Relaxed surfaces of RaTiCu2S4 (P3121)

Miller indices refer to the conventional cell with roughly a = 6.3 Å, c = 15.9 Å. A slab's termination, or an adsorbate's site, needn't be the most stable one. Unless it was free, the lattice is the bulk crystal's, which may come from another functional.

A (10-10) slab (12 Cu, 6 Ra, 24 S and 6 Ti atoms), relaxed in r2SCAN+rVV10:
48
Lattice="6.2833 0 0 0 15.6055 0 0 0 27.7296" pbc="T T F"
Ra 4.844 12.77 8.079
S 1.734 13.627 8.246
S 1.52 1.736 8.3
Cu 6.009 0.618 8.555
S 3.378 10.313 9.322
Ti 2.185 15.519 9.459
Cu 1.794 11.815 9.652
S 4.468 15.458 9.812
S 1.461 5.238 10.674
S 6.166 12.144 10.824
Ra 5.833 2.723 11.106
Ti 4.773 10.3 11.117
S 6.264 8.631 11.419
Cu 6.069 6.418 11.484
Cu 5.607 14.338 11.495
S 1.34 0.038 11.578
S 4.468 5.222 12.532
Ti 2.189 5.206 12.781
S 3.428 10.34 12.949
Cu 1.435 9.189 13.157
Cu 2.09 1.267 13.417
Ra 1.705 12.953 13.375
S 4.829 13.8 13.611
S 1.204 3.405 13.835
S 4.345 1.797 13.894
S 1.687 7.007 14.118
Cu 5.232 3.935 14.312
Ra 4.847 7.854 14.355
Cu 4.577 11.619 14.573
S 0.286 10.468 14.781
Ti 5.331 15.601 14.949
S 1.326 15.585 15.198
S 4.481 5.164 16.152
Cu 2.466 6.47 16.235
Cu 2.927 14.389 16.246
S 3.122 12.177 16.31
Ra 2.692 2.479 16.624
Ti 1.632 10.507 16.613
S 3.024 8.664 16.906
S 4.603 15.569 17.056
S 1.326 5.349 17.917
Cu 4.935 8.992 18.077
Ti 5.327 5.288 18.271
S 0.236 10.494 18.408
Cu 2.867 4.583 19.174
S 4.662 3.466 19.429
S 4.876 7.181 19.483
Ra 1.702 8.038 19.65

A (10-14) slab (24 Cu, 12 Ra, 48 S and 12 Ti atoms), relaxed in r2SCAN+rVV10 with the first 44 atoms held:
96
Lattice="6.2833 0 0 0 26.7823 0 0 0 29.728" pbc="T T F"
S 4.354 8.925 12.306
S 1.813 15.158 12.256
S 3.59 21.04 12.276
Cu 2.11 8.89 13.02
S 1.311 11.109 12.995
Ra 4.98 15.474 13.02
Cu 2.549 13.072 13.063
Cu 1.624 21.978 13.078
Ti 5.342 10.799 13.172
Ra 5.748 6.186 13.279
Ti 5.024 19.577 13.279
Ti 5.342 1.573 13.386
Cu 2.11 3.483 13.537
Cu 1.624 17.177 13.479
Ra 4.98 23.681 13.537
Cu 2.549 26.083 13.494
S 1.311 1.263 13.562
S 4.354 3.447 14.252
S 3.59 18.114 14.282
S 1.813 23.996 14.301
S 0.117 20.906 14.536
S 4.523 26.648 14.656
S 1.381 8.085 15.072
S 3.259 13.827 15.192
S 4.954 10.736 15.427
S 0.449 16.618 15.446
S 1.212 4.503 15.476
Cu 5.251 4.467 16.191
S 4.453 6.687 16.166
Cu 5.691 8.65 16.234
Ra 1.838 11.052 16.191
Cu 4.766 17.556 16.249
Ti 2.201 6.377 16.342
Ra 2.607 1.764 16.449
Ti 1.882 15.155 16.449
Cu 4.766 12.755 16.65
Ti 2.201 23.933 16.556
Ra 1.838 19.258 16.708
Cu 5.691 21.661 16.665
S 4.453 23.623 16.733
Cu 5.251 25.843 16.708
S 1.212 25.807 17.422
S 0.449 13.692 17.452
S 4.954 19.574 17.472
S 1.517 4.724 8.295
S 1.503 16.997 8.818
S 3.186 22.754 8.795
S 1.305 13.273 9.117
S 0.419 25.538 9.102
Cu 6.202 4.635 9.838
S 4.488 15.405 9.77
Ra 1.902 19.975 9.816
Ti 2.222 15.195 9.959
Ti 2.231 5.835 10.094
S 4.479 5.915 10.076
Ra 2.666 10.668 10.091
Ti 1.817 24.061 10.056
Ra 1.855 1.481 10.246
Cu 5.72 13.585 10.238
Cu 6.049 16.926 10.173
Cu 4.507 22.309 10.508
Cu 5.125 26.206 10.497
Cu 5.41 7.833 10.66
S 1.331 7.911 10.874
S 4.999 1.6 11.127
S 0.415 22.503 11.092
S 3.218 25.347 11.378
S 1.476 4.374 11.651
S 4.533 12.499 11.88
S 0.12 18.304 11.964
S 3.262 16.428 17.764
S 1.391 22.234 17.848
S 4.617 3.576 18.077
S 0.076 9.385 18.35
S 1.858 6.351 18.601
S 3.557 12.23 18.636
S 4.473 0.039 18.854
Cu 2.269 0.118 19.068
Cu 1.984 8.527 19.231
Cu 1.365 12.423 19.22
Ra 4.996 6.47 19.482
Cu 2.578 21.148 19.49
Ti 5.373 2.115 19.634
Cu 2.907 17.806 19.555
Ra 5.808 24.064 19.637
S 1.337 2.035 19.652
Ti 4.959 10.671 19.672
Ti 5.364 19.537 19.769
Cu 3.06 3.315 19.89
Ra 5.044 14.758 19.912
S 1.346 19.327 19.958
S 3.561 9.194 20.626
S 4.447 21.46 20.611
S 0.044 11.978 20.933
S 4.645 17.735 20.91
S 4.658 3.227 21.433

A (01-12) slab (18 Cu, 9 Ra, 36 S and 9 Ti atoms), relaxed in r2SCAN+rVV10 with the first 24 atoms held:
72
Lattice="6.2833 0 0 0 19.0256 0 0 0 28.9676" pbc="T T F"
Cu 1.624 11.815 12.423
Cu 2.549 18.172 12.445
S 1.381 7.064 12.609
Cu 5.251 2.357 12.727
S 1.212 3.071 12.772
S 0.449 13.775 13.008
S 3.259 16.033 13.172
S 4.453 8.14 14.021
Ra 4.98 11.334 14.12
Ti 2.201 8.312 14.333
S 1.813 10.566 14.426
Ra 5.748 5.246 14.484
Ti 1.882 14.759 14.484
S 1.813 18.952 14.542
Ti 2.201 2.18 14.635
Ra 4.98 18.183 14.848
S 4.453 2.352 14.947
S 3.259 13.484 15.796
S 0.449 15.743 15.96
S 1.212 7.421 16.196
Cu 5.251 8.135 16.241
S 1.381 3.428 16.359
Cu 2.549 11.346 16.523
Cu 1.624 17.703 16.544
S 4.489 4.081 8.099
S 6.208 13.024 8.137
S 4.817 0.141 8.286
S 3.708 10.482 8.716
Cu 5.124 14.676 8.801
Cu 3.308 17.801 9.161
Ra 1.715 8.044 9.457
S 1.255 4.97 9.657
Ra 2.649 2.189 9.794
Ti 5.029 11.905 9.772
Ti 5.291 5.027 9.858
S 4.728 7.255 10.09
Cu 4.955 9.383 10.159
S 4.701 16.146 10.24
Ti 5.582 18.314 10.189
Ra 1.687 14.863 10.338
S 1.551 18.111 10.399
S 0.279 10.662 10.981
S 3.611 12.684 11.457
S 4.279 4.197 11.758
Cu 2.069 5.001 11.801
S 4.569 0.356 11.9
Cu 5.567 7.746 12.112
Cu 4.709 14.574 12.169
Cu 4.709 14.944 16.799
Cu 5.567 2.746 16.856
S 4.569 10.136 17.067
Cu 2.069 5.491 17.166
S 4.279 6.295 17.21
S 3.611 16.833 17.511
S 0.279 18.856 17.987
S 1.551 11.407 18.569
Ra 1.687 14.655 18.63
S 4.701 13.371 18.728
Cu 4.955 1.109 18.809
Ti 5.582 11.204 18.779
S 4.728 3.237 18.878
Ti 5.291 5.465 19.109
Ra 2.649 8.303 19.174
Ti 5.029 17.613 19.196
S 1.255 5.522 19.311
Ra 1.715 2.448 19.511
Cu 3.308 11.716 19.806
Cu 5.124 14.841 20.167
S 3.708 0.01 20.252
S 4.817 10.351 20.681
S 6.208 16.494 20.831
S 4.489 6.411 20.869

A (0001) slab (12 Cu, 6 Ra, 24 S and 6 Ti atoms), relaxed in r2SCAN+rVV10 with the first 22 atoms held:
48
Lattice="6.2833 0 0 0 10.883 0 0 0 31.6003" pbc="T T F"
S 1.311 1.275 13.162
Ti 5.342 1.63 13.199
S 1.381 4.943 13.237
S 4.453 6.717 13.162
Ti 2.201 7.072 13.199
S 4.523 10.385 13.237
Cu 2.11 3.094 14.435
Cu 5.251 8.535 14.435
S 4.354 2.649 14.995
S 1.212 8.09 14.995
Ra 2.607 0 15.8
Ra 5.748 5.441 15.8
S 1.212 2.793 16.605
S 4.354 8.234 16.605
Cu 5.251 2.348 17.165
Cu 2.11 7.789 17.165
S 4.523 0.498 18.364
Ti 2.201 3.811 18.401
S 4.453 4.166 18.438
S 1.381 5.939 18.364
Ti 5.342 9.253 18.401
S 1.311 9.608 18.438
S 2.606 8.375 7.919
S 6.211 10.877 8.687
Cu 1.301 7.021 8.933
Ti 1.712 9.78 9.412
S 6.148 5.62 9.647
S 3.184 0.469 9.936
Cu 5.284 1.295 10.156
Ra 4.769 8.357 10.371
Ra 1.798 3.236 10.45
S 4.924 3.051 11.462
S 1.575 8.621 11.539
Cu 5.815 5.308 11.888
Cu 2.588 10.617 12.032
Cu 5.73 5.707 19.568
Cu 2.673 0.134 19.712
S 1.782 2.39 20.138
S 4.716 7.703 20.062
Ra 4.94 2.206 21.15
Ra 1.628 7.967 21.229
Cu 2.142 4.146 21.444
S 0.042 4.972 21.664
S 3.006 10.705 21.954
Ti 4.854 6.545 22.189
Cu 4.443 9.303 22.667
S 3.07 5.447 22.913
S 5.748 7.95 23.681

A (10-12) slab (18 Cu, 9 Ra, 36 S and 9 Ti atoms), relaxed in r2SCAN+rVV10 with the first 24 atoms held:
72
Lattice="6.2833 0 0 0 19.0256 0 0 0 28.7765" pbc="T T F"
Cu 5.691 8.514 12.423
S 1.311 16.368 12.48
S 4.354 14.079 12.558
Ti 5.342 16.135 12.75
S 0.449 3.353 12.955
Cu 2.11 14.284 13.243
Ra 1.838 6.263 13.264
S 1.381 9.433 13.33
Cu 4.766 4.505 13.399
S 3.259 0.637 13.645
S 4.954 6.815 13.88
Ti 1.882 2.308 14.388
Ra 5.748 11.821 14.388
S 4.954 16.827 14.897
S 3.259 3.98 15.131
Cu 4.766 0.112 15.377
S 1.381 14.209 15.446
Cu 2.11 9.359 15.533
Ra 1.838 17.379 15.512
S 0.449 1.263 15.821
Ti 5.342 7.507 16.027
S 4.354 9.563 16.219
S 1.311 7.274 16.296
Cu 5.691 15.129 16.353
S 4.289 0.186 7.873
S 3.736 6.538 8.347
S 1.218 17.089 8.251
Ra 5.23 9.308 8.711
S 4.888 12.779 8.775
Cu 5.546 17.766 8.972
Cu 3.189 11.549 9.112
S 0.225 3.954 9.169
Ti 2.781 18.372 9.237
S 1.964 9.81 9.448
Cu 2.107 7.356 9.556
Ra 2.485 14.66 9.793
Ti 5.06 5.479 9.866
S 1.847 0.974 10.503
S 0.184 7.165 10.68
Ra 5.015 1.642 10.881
Cu 1.611 3.413 10.904
S 4.326 17.24 10.854
Cu 5.262 12.489 11
S 3.62 4.455 11.35
Ti 2.288 10.592 11.607
S 4.529 10.376 11.829
S 1.237 12.624 11.823
Cu 2.459 18.333 11.99
Cu 2.459 5.309 16.786
S 4.529 13.266 16.947
S 1.237 11.018 16.954
Ti 2.288 13.05 17.169
S 3.62 0.162 17.426
Cu 5.262 11.153 17.777
Cu 1.611 1.204 17.873
Ra 5.015 2.975 17.896
S 4.326 6.402 17.922
S 0.184 16.477 18.097
S 1.847 3.643 18.274
Ti 5.06 18.163 18.911
Ra 2.485 8.982 18.983
Cu 2.107 16.286 19.22
S 1.964 13.832 19.329
Ti 2.781 5.27 19.54
S 0.225 0.662 19.608
Cu 3.189 12.093 19.665
Cu 5.546 5.876 19.804
S 4.888 10.863 20.001
Ra 5.23 14.334 20.065
S 3.736 17.104 20.429
S 1.218 6.553 20.525
S 4.289 4.43 20.904

A (10-10) slab (18 Cu, 9 Ra, 36 S and 9 Ti atoms), relaxed in r2SCAN+rVV10 with the first 36 atoms held:
72
Lattice="6.2833 0 0 0 15.6055 0 0 0 33.1711" pbc="T T F"
S 3.59 10.366 12.917
Cu 1.624 9.168 13.212
Ra 1.838 13.005 13.401
Cu 2.11 1.236 13.492
S 4.954 13.81 13.59
S 1.212 3.406 13.793
S 4.354 1.796 13.937
S 1.813 6.998 14.14
Cu 5.251 3.966 14.238
Ra 4.98 7.803 14.328
Cu 4.766 11.64 14.518
S 0.449 10.441 14.812
Ti 5.342 0 14.955
S 1.311 15.568 15.31
S 4.523 5.164 16.088
S 3.259 12.2 16.239
Cu 2.549 6.438 16.305
Ra 2.607 2.601 16.586
Ti 1.882 10.404 16.586
S 3.259 8.608 16.932
Cu 2.549 14.37 16.866
S 4.523 0.037 17.084
S 1.311 5.239 17.861
Ti 5.342 5.202 18.216
S 0.449 10.366 18.359
Cu 4.766 9.168 18.653
Ra 4.98 13.005 18.843
Cu 5.251 1.236 18.933
S 1.813 13.81 19.032
S 4.354 3.406 19.234
S 1.212 1.796 19.378
S 4.954 6.998 19.581
Cu 2.11 3.966 19.679
Ra 1.838 7.803 19.77
Cu 1.624 11.64 19.959
S 3.59 10.441 20.254
Ra 4.991 12.764 8.075
S 1.877 13.617 8.247
S 1.647 1.718 8.309
Cu 6.133 0.603 8.555
S 3.544 10.301 9.302
Ti 2.302 15.505 9.475
Cu 1.96 11.801 9.652
S 4.587 15.442 9.806
S 1.504 5.225 10.646
S 0.051 12.136 10.827
Ra 5.887 2.703 11.097
Ti 4.943 10.292 11.101
Cu 6.123 6.431 11.432
S 0.151 8.633 11.433
Cu 5.744 14.324 11.469
S 1.447 0.044 11.595
S 4.506 5.221 12.444
Ti 2.235 5.208 12.755
Ti 2.235 15.599 20.416
S 4.506 15.586 20.727
S 1.447 5.158 21.576
Cu 5.744 6.483 21.702
S 0.151 12.175 21.738
Cu 6.123 14.376 21.739
Ra 5.887 2.499 22.074
Ti 4.943 10.515 22.07
S 0.051 8.671 22.344
S 1.504 15.583 22.525
S 4.587 5.365 23.365
Cu 1.96 9.006 23.519
Ti 2.302 5.302 23.696
S 3.544 10.506 23.869
Cu 6.133 4.599 24.616
S 1.647 3.484 24.862
S 1.877 7.191 24.924
Ra 4.991 8.044 25.096

A (10-14) slab (36 Cu, 18 Ra, 72 S and 18 Ti atoms), relaxed in r2SCAN+rVV10 with the first 48 atoms held:
144
Lattice="6.2833 0 0 0 26.7823 0 0 0 36.0693" pbc="T T F"
S 1.381 8.085 15.072
S 3.259 13.827 15.192
S 4.954 10.736 15.427
S 0.449 16.618 15.446
S 1.212 4.503 15.476
Cu 5.251 4.467 16.191
S 4.453 6.687 16.166
Cu 5.691 8.65 16.234
Ra 1.838 11.052 16.191
Cu 4.766 17.556 16.249
Ti 2.201 6.377 16.342
Ra 2.607 1.764 16.449
Ti 1.882 15.155 16.449
Cu 4.766 12.755 16.65
Ti 2.201 23.933 16.556
Ra 1.838 19.258 16.708
Cu 5.691 21.661 16.665
S 4.453 23.623 16.733
Cu 5.251 25.843 16.708
S 1.212 25.807 17.422
S 0.449 13.692 17.452
S 4.954 19.574 17.472
S 3.259 16.483 17.707
S 1.381 22.225 17.827
S 4.523 3.662 18.243
S 0.117 9.405 18.363
S 4.354 0.08 18.647
S 1.813 6.314 18.597
S 3.59 12.196 18.617
S 1.311 2.265 19.337
Cu 2.11 0.045 19.361
Cu 2.549 4.227 19.404
Ra 4.98 6.63 19.362
Cu 1.624 13.133 19.42
Ti 5.342 1.955 19.513
Ti 5.024 10.733 19.62
Ra 5.748 24.124 19.62
Ti 5.342 19.511 19.727
Cu 1.624 8.332 19.82
Cu 2.549 17.238 19.836
Ra 4.98 14.836 19.878
S 1.311 19.201 19.903
Cu 2.11 21.421 19.879
S 3.59 9.27 20.623
S 1.813 15.152 20.643
S 4.354 21.385 20.593
S 0.117 12.061 20.877
S 4.523 17.803 20.997
S 1.263 4.459 8.555
S 3.177 22.864 8.777
S 1.514 17.057 8.859
S 1.302 13.298 9.122
S 0.524 25.694 9.132
S 4.483 15.419 9.823
Ra 1.815 20.09 9.789
Ti 2.214 15.224 9.966
S 4.427 5.723 10.116
Ra 2.654 10.665 10.06
Ti 1.887 24.189 10.085
Ra 2.031 1.597 10.168
Ti 2.143 5.722 10.173
Cu 6.048 16.943 10.197
Cu 6.034 4.079 10.289
Cu 5.738 13.608 10.289
Cu 4.508 22.453 10.497
Cu 5.243 26.462 10.504
Cu 5.309 7.689 10.641
S 1.25 7.857 10.832
S 5.151 1.931 10.997
S 0.418 22.657 11.087
S 3.388 25.458 11.35
S 1.551 4.405 11.881
S 4.536 12.508 11.906
S 0.097 18.35 11.97
S 4.311 8.959 12.241
S 3.575 21.122 12.192
S 1.746 15.166 12.25
Cu 2.035 8.829 12.905
S 1.327 11.084 12.924
Cu 2.53 13.092 13.038
Cu 1.601 22.03 13.049
Ra 4.898 15.525 13.075
Ti 5.353 10.784 13.164
Ti 4.986 19.645 13.246
Ti 5.424 1.572 13.291
Ra 5.666 6.158 13.277
S 1.376 1.253 13.488
Cu 1.592 17.204 13.459
Cu 2.609 26.108 13.457
Ra 5.014 23.743 13.599
Cu 2.268 3.403 13.713
S 4.469 3.385 14.305
S 3.569 18.176 14.268
S 1.849 24.024 14.295
S 0.105 20.925 14.517
S 4.576 26.687 14.636
S 1.435 25.983 21.433
S 3.246 4.963 21.552
S 4.991 1.864 21.775
S 0.427 7.712 21.801
S 1.328 22.503 21.764
Cu 5.41 22.485 22.357
Ra 1.872 2.145 22.471
Cu 4.734 8.684 22.611
S 4.518 24.635 22.582
Cu 5.75 26.562 22.613
Ti 1.845 6.243 22.823
Ra 2.524 19.73 22.792
Ti 2.282 24.316 22.778
Ti 2.211 15.103 22.906
Cu 4.743 3.858 23.02
Ra 1.756 10.363 22.994
Cu 5.672 12.795 23.031
S 4.468 14.804 23.145
Cu 5.176 17.059 23.164
S 4.888 10.722 23.819
S 1.17 16.928 23.828
S 0.433 4.766 23.878
S 3.238 7.538 24.099
S 1.395 13.38 24.163
S 4.692 21.483 24.189
S 0.246 0.429 24.719
S 3.559 3.23 24.982
S 2.01 23.957 25.073
S 4.391 18.031 25.237
Cu 2.168 18.199 25.429
Cu 1.366 3.435 25.573
Cu 2.101 26.208 25.566
Cu 2.596 12.28 25.781
Cu 2.893 21.809 25.78
Cu 2.906 8.945 25.872
Ti 5.284 20.166 25.897
Ra 5.173 24.29 25.901
Ti 5.029 1.699 25.984
Ra 5.796 15.223 26.01
S 1.285 20.165 25.953
Ti 5.355 10.664 26.104
S 1.341 10.469 26.246
Ra 4.956 5.797 26.28
S 3.666 0.194 26.937
S 4.444 12.59 26.948
S 4.656 8.831 27.211
S 0.035 3.024 27.292
S 4.405 21.429 27.514
